Relaxed structures: NaTa0.25Nb0.75O3/SrTi0.75Ge0.25O3 on NaTa0.25Nb0.75O3(001)

Each layer is strained to the substrate's lattice, and an alloy is one ordered cell. In a superlattice, the layers' middles were held while the interfaces relaxed.

Bulk NaTa0.25Nb0.75O3, strained in its (001) plane, started from a⁻a⁻c⁻ tilts (NaTa0.25Nb0.75O3), relaxed in r2SCAN:
{"group": "P-1", "cell": {"a": 5.492, "b": 5.492, "c": 7.829, "alpha": 90.0, "beta": 90.61, "gamma": 90.0}, "sites": [["Na", "2i", 0.0006, 0.5051, 0.7496], ["Na", "2i", 0.4995, 0.005, 0.2504], ["Nb", "1b", 0, 0, 0.5], ["Nb", "1e", 0.5, 0.5, 0], ["Nb", "1h", 0.5, 0.5, 0.5], ["O", "2i", 0.0001, 0.0571, 0.2499], ["O", "2i", 0.2077, 0.708, 0.4723], ["O", "2i", 0.2084, 0.291, 0.9721], ["O", "2i", 0.2914, 0.7914, 0.0278], ["O", "2i", 0.2923, 0.2079, 0.5277], ["O", "2i", 0.4998, 0.5571, 0.75], ["Ta", "1a", 0, 0, 0]]}

Bulk SrTi0.75Ge0.25O3, strained in its (001) plane, started from a⁻a⁻c⁻ tilts (SrTi0.75Ge0.25O3), relaxed in r2SCAN:
{"group": "P-1", "cell": {"a": 5.492, "b": 5.492, "c": 7.759, "alpha": 90.0, "beta": 90.0, "gamma": 90.0}, "sites": [["Ge", "1h", 0.5, 0.5, 0.5], ["O", "2i", 0, 0.0001, 0.7491], ["O", "2i", 0.2381, 0.2623, 0.0001], ["O", "2i", 0.2505, 0.7425, 0.5001], ["O", "2i", 0.2575, 0.2505, 0.4999], ["O", "2i", 0.2623, 0.7619, 0.9999], ["O", "2i", 0.5, 0.4998, 0.7451], ["Sr", "2i", 0, 0.5, 0.7478], ["Sr", "2i", 0.5, 0, 0.2522], ["Ti", "1a", 0, 0, 0], ["Ti", "1b", 0, 0, 0.5], ["Ti", "1e", 0.5, 0.5, 0]]}

A superlattice of the two layers (3 Ge, 11 Na, 8 Nb, 72 O, 13 Sr, 3 Ta and 10 Ti atoms), relaxed in r2SCAN:
120
Lattice="5.492 0 0 0 5.492 0 -0.0009 -0.002 46.6056" pbc="T T T"
Ti 2.709 2.776 0.041
Ta 5.475 0.012 0.067
O 3.958 1.21 0.108
O 4.276 3.937 0.099
Na 2.691 0.028 1.879
Na 0.037 2.752 1.884
O 2.467 2.78 1.933
O 0.306 0.017 1.969
O 3.846 1.085 3.656
O 4.395 3.834 3.66
Nb 5.443 0.127 3.93
Nb 2.781 2.878 3.874
O 1.119 1.589 4.141
O 1.618 4.338 4.148
Na 2.708 0.197 5.829
O 3.107 2.646 5.835
Na 0.03 2.932 5.828
O 5.11 5.389 5.844
O 1.161 1.582 7.503
O 1.583 4.329 7.504
Ta 0 0 7.777
Nb 2.746 2.746 7.777
O 3.909 1.164 8.051
O 4.331 3.911 8.052
O 0.377 0.078 9.721
Na 5.473 2.612 9.725
O 2.368 2.824 9.722
Na 2.764 5.356 9.724
O 3.904 1.161 11.393
O 4.334 3.907 11.393
Nb 0 0.001 11.666
Nb 2.746 2.747 11.666
O 1.158 1.586 11.939
O 1.588 4.333 11.939
Na 2.728 0.138 13.608
O 3.123 2.669 13.61
Na 0.019 2.882 13.607
O 5.115 5.415 13.611
O 1.133 1.602 15.268
O 1.579 4.337 15.31
Ta 0.052 0.008 15.533
Nb 2.804 2.721 15.564
O 3.871 1.133 15.798
O 4.331 3.902 15.829
O 0.323 0.151 17.488
Na 0.002 2.581 17.486
O 2.395 2.782 17.494
Na 2.769 5.313 17.487
O 4.376 3.883 19.18
O 3.85 1.117 19.294
Nb 0.002 5.38 19.422
Nb 2.685 2.655 19.457
O 1.678 4.424 19.555
O 1.11 1.649 19.716
O 2.972 2.8 21.386
O 5.323 5.389 21.372
Sr 2.748 0.005 21.55
Na 5.448 2.743 21.619
O 1.386 1.351 23.251
O 1.373 4.104 23.308
Ti 5.486 0.021 23.354
O 4.116 1.36 23.423
Ti 2.751 2.773 23.386
O 4.092 4.136 23.494
O 0.09 0.024 25.292
Sr 2.747 0.008 25.318
O 2.661 2.708 25.336
Sr 5.489 2.754 25.286
Ti 0.012 0.005 27.219
O 4.104 1.401 27.198
Ge 2.741 2.744 27.227
O 1.383 4.085 27.248
O 4.084 4.103 27.172
O 1.402 1.383 27.278
Sr 5.488 2.748 29.136
O 2.773 2.755 29.119
Sr 2.752 5.489 29.139
O 5.467 5.482 29.148
Ti 0 0 31.087
O 4.048 1.304 31.086
O 1.304 1.444 31.088
Ti 2.746 2.746 31.087
O 4.187 4.048 31.086
O 1.443 4.188 31.088
O -0.001 0 33.034
Sr 2.746 0 33.044
Sr -0.001 2.746 33.044
O 2.746 2.746 33.065
Ti -0.001 0 34.967
O 1.414 1.375 34.966
O 4.116 1.415 34.967
Ge 2.745 2.746 34.967
O 1.375 4.076 34.966
O 4.077 4.116 34.967
O 0 -0.001 36.899
Sr 2.745 -0.001 36.889
Sr 0 2.745 36.889
O 2.744 2.745 36.868
Ti -0.001 0.001 38.835
O 1.328 1.423 38.819
Ti 2.734 2.747 38.845
O 1.423 4.168 38.818
O 4.074 1.331 38.862
O 4.165 4.075 38.861
O 0.062 0.002 40.78
Sr 2.738 0.004 40.785
Sr 0 2.752 40.785
O 2.683 2.75 40.815
O 4.12 1.414 42.632
O 4.086 4.123 42.633
Ti 5.476 0.012 42.693
Ge 2.751 2.758 42.722
O 1.407 1.386 42.766
O 1.383 4.094 42.768
Sr 2.736 0.038 44.597
O 2.885 2.737 44.6
Sr 5.488 2.775 44.598
O 5.356 5.484 44.646
O 1.249 1.499 46.424
O 1.519 4.235 46.417
